Relaxed structures: I4/mcm Co2B(101) on Fm-3m Au(111)

3 cells of Co2B(101) on 7 of Au(111), with [010] along [1-21]; the film is strained by +4.5% and +2.5% in the plane and −3.8% along its normal. The learned potential PET-MAD placed the film on the substrate, for up to three pairs of terminations. DFT then relaxed up to 6 Å on each side of the interface, with the rest of the substrate held and the rest of the film rigid, and the same atoms of each slab alone.

The interface (35 Au, 21 B and 42 Co atoms), relaxed in r2SCAN+rVV10:
98
Lattice="0 5.0357 0 -10.1757 -2.5178 0 0 0 34.56" pbc="T T F"
Au -10.174 -0.842 6.649
Au -7.267 -0.842 6.649
Au -4.359 -0.842 6.649
Au -8.721 1.676 6.649
Au -5.813 1.676 6.649
Au -2.906 1.676 6.649
Au -1.452 4.194 6.649
Au -8.722 -0.004 9.077
Au -5.815 -0.004 9.077
Au -2.907 -0.004 9.077
Au -7.268 2.514 9.077
Au -4.361 2.514 9.077
Au -1.454 2.514 9.077
Au 0 5.032 9.077
Au -8.722 -1.679 11.448
Au -7.268 0.839 11.448
Au -4.361 0.839 11.448
Au -1.454 0.839 11.448
Au -5.815 3.357 11.448
Au -2.907 3.357 11.448
Au 0 3.357 11.448
Au -7.255 -0.865 13.746
Au -4.336 -0.863 13.79
Au -5.815 1.709 13.813
Au -0.035 1.683 13.803
Au -1.43 4.255 13.837
Au -8.742 1.727 13.877
Au -2.894 1.677 13.889
Au -8.652 -0.088 16.02
Au -5.89 0.03 16.069
Au -3.102 -0.198 16.248
Au -1.303 2.748 16.162
Au -4.293 2.352 16.296
Au -7.339 2.469 16.324
Au -0.211 0.275 16.721
Co -2.326 1.319 18.148
Co -5.652 -1.361 18.165
Co -9.017 1.177 18.184
B -3.756 -0.401 18.44
B -0.41 2.185 18.41
Co -8.476 -1.252 18.539
B -7.113 2.089 18.494
Co -5.087 1.237 18.592
Co -1.706 3.828 18.6
Co -7.111 0.384 19.637
Co -0.326 0.459 19.609
Co -3.728 2.937 19.634
B -5.081 -0.426 19.865
B -8.468 2.1 19.897
B -1.694 2.144 19.878
Co -9.9 0.416 20.201
Co -3.112 0.435 20.196
Co -6.503 2.935 20.227
Co -8.578 -1.28 21.199
Co -5.178 1.237 21.207
Co -1.791 3.775 21.203
B -6.594 -0.421 21.495
B -9.973 2.098 21.461
B -3.195 2.102 21.485
Co -7.966 1.243 21.742
Co -1.177 1.242 21.732
Co -4.572 3.762 21.742
Co -10.031 0.42 22.786
Co -3.247 0.42 22.786
Co -6.639 2.938 22.786
B -8.018 -0.428 23.038
B -4.626 2.09 23.038
B -1.234 4.607 23.038
Co -9.397 -2.098 23.29
Co -6.005 0.42 23.29
Co -2.613 2.938 23.29
Co -8.088 1.241 24.33
Co -1.304 1.241 24.33
Co -4.696 3.759 24.33
B -9.467 -0.428 24.582
B -2.683 -0.428 24.582
B -6.075 2.09 24.582
Co -7.454 -1.276 24.834
Co -4.062 1.241 24.834
Co -0.67 3.759 24.834
Co -9.537 -2.098 25.875
Co -6.145 0.42 25.875
Co -2.753 2.938 25.875
B -4.132 -0.428 26.127
B -7.524 2.09 26.127
B -0.74 2.09 26.127
Co -8.903 0.42 26.378
Co -2.119 0.42 26.378
Co -5.511 2.938 26.378
Co -7.594 -1.276 27.419
Co -4.202 1.241 27.419
Co -0.81 3.759 27.419
B -5.581 -0.428 27.671
B -8.973 2.09 27.671
B -2.189 2.09 27.671
Co -6.96 1.241 27.923
Co -0.177 1.241 27.923
Co -3.569 3.759 27.923

The strained slab of I4/mcm Co2B(101) alone (21 B and 42 Co atoms), relaxed in r2SCAN+rVV10:
63
Lattice="0 5.0357 0 -10.1757 -2.5178 0 0 0 23.04" pbc="T T F"
Co -5.689 -1.331 6.652
Co -9.081 1.187 6.652
Co -2.297 1.187 6.652
B -3.8 -0.386 6.932
B -7.192 2.131 6.932
B -0.409 2.131 6.932
Co -8.492 -1.261 7.089
Co -5.1 1.257 7.089
Co -1.708 3.775 7.089
Co -7.123 0.425 8.078
Co -0.339 0.425 8.078
Co -3.731 2.942 8.078
B -5.116 -0.422 8.376
B -8.508 2.095 8.376
B -1.724 2.095 8.376
Co -9.9 0.407 8.706
Co -3.116 0.407 8.706
Co -6.508 2.925 8.706
Co -8.579 -1.272 9.693
Co -5.187 1.246 9.693
Co -1.795 3.764 9.693
B -6.58 -0.417 9.941
B -9.971 2.101 9.941
B -3.188 2.101 9.941
Co -7.961 1.237 10.216
Co -1.177 1.237 10.216
Co -4.569 3.755 10.216
Co -10.037 0.419 11.268
Co -3.253 0.419 11.268
Co -6.645 2.937 11.268
B -8.024 -0.429 11.52
B -4.632 2.089 11.52
B -1.24 4.607 11.52
Co -9.403 -2.099 11.772
Co -6.011 0.419 11.772
Co -2.619 2.937 11.772
Co -8.094 1.241 12.812
Co -1.31 1.241 12.812
Co -4.702 3.759 12.812
B -9.473 -0.429 13.064
B -2.689 -0.429 13.064
B -6.081 2.089 13.064
Co -7.46 -1.277 13.316
Co -4.068 1.241 13.316
Co -0.676 3.759 13.316
Co -9.543 -2.099 14.357
Co -6.151 0.419 14.357
Co -2.759 2.937 14.357
B -4.138 -0.429 14.609
B -7.53 2.089 14.609
B -0.746 2.089 14.609
Co -8.909 0.419 14.861
Co -2.125 0.419 14.861
Co -5.517 2.937 14.861
Co -7.6 -1.277 15.901
Co -4.208 1.241 15.901
Co -0.816 3.759 15.901
B -5.587 -0.429 16.153
B -8.979 2.089 16.153
B -2.195 2.089 16.153
Co -6.966 1.241 16.405
Co -0.182 1.241 16.405
Co -3.574 3.759 16.405
